Cubic KPN2 from first principles

KPN2 was derived from RbPN2 (Fd-3m; itself a constructed crystal) by replacing Rb by K.

How was it computed?
The geometry is from HSE06 (VASP, 520 eV cutoff) under symmetry constraints. Single-point runs followed with RPA@r2SCAN (VASP). Values from r2SCAN (VASP) follow a separate relaxation.

Computing times, on virtual CPUs of a shared Intel Xeon server
Method | k-points | One run
HSE06 (VASP) | 4×4×4 | not given
r2SCAN (VASP) | 6×6×6 | not given
SCAN (VASP) | 6×6×6 | not given
TASK (GPAW) | 6×6×6 | 1.8 min on 2 CPUs
PBEsol0 (VASP) | 4×4×4 | not given
RPA@r2SCAN (VASP) | n/a | not given
HSE06+BSE (VASP) | 9×9×9 | not given
One run is the wall time to compute the 8-atom cell from scratch, at fixed geometry with those k-points, plus any analysis of its bands, orbitals and charges, which differs between methods. Semilocal runs correct the energies, forces and stresses of HSE06 (VASP) for a coarse k-mesh, and a single run's time leaves them out. The time of a method with +BSE in its name includes its semilocal bands and screening, but not the run whose gap it borrows. The RPA's time for a cell covers about twenty starts of its program, on the primitive cell and several k-meshes, which count as one run.

A machine-learned potential finds that this structure, once disturbed, distorts and gains at least 32 meV per atom. The formation energy's elemental references include orthorhombic P. The RPA's numerical error is about 5 meV per atom in a crystal with a clear gap and 15 in one without, or at times three times that, so it doesn't resolve smaller differences.

What does the calculation predict?
Property | HSE06 | r2SCAN | RPA@r2SCAN
Band gap (eV) | 3.90 | 3.19 | n/a
Formation energy (eV/atom) | −0.622 | −0.731 | −0.522
Volume per atom (Å³) | 12.67 | 12.68 | n/a
Harmonic-mean electron mass (m_e) | n/a | 0.480 | n/a

In HSE06 the gap is nearly direct; the valence edge is mainly N p; the conduction edge is mainly P s and K s. Excitons were added by the Bethe-Salpeter equation (HSE06+BSE, in VASP), on r2SCAN bands moved rigidly to the gap of HSE06. The equation's k-mesh and limited bands can put its refractive index 5% off, or 10% near the absorption edge. HSE06's gap is often 1 to 3 eV too narrow in a wide-gap crystal, and about 1 eV in a thin film, which puts the excitons too low by as much, and an index up to 15% too high. In HSE06+BSE, the mean refractive index at 589 nm is 2.03.

What is known of its stability?
At 0 K, PBEsol in the program Quantum ESPRESSO finds it unstable, with imaginary vibration at the zone centre (down to 237i cm⁻¹).

Where are the atoms?
The crystal is cubic (Fd-3m). Its primitive cell in extended XYZ format, in Å:
8
Lattice="0 3.7002 3.7002 3.7002 0 3.7002 3.7002 3.7002 0" pbc="T T T"
N 0.925 0.925 0.925
N 0.925 2.775 2.775
N 2.775 2.775 0.925
N 2.775 0.925 2.775
P 0 0 0
P 1.85 1.85 1.85
K 5.55 5.55 5.55
K 3.7 3.7 3.7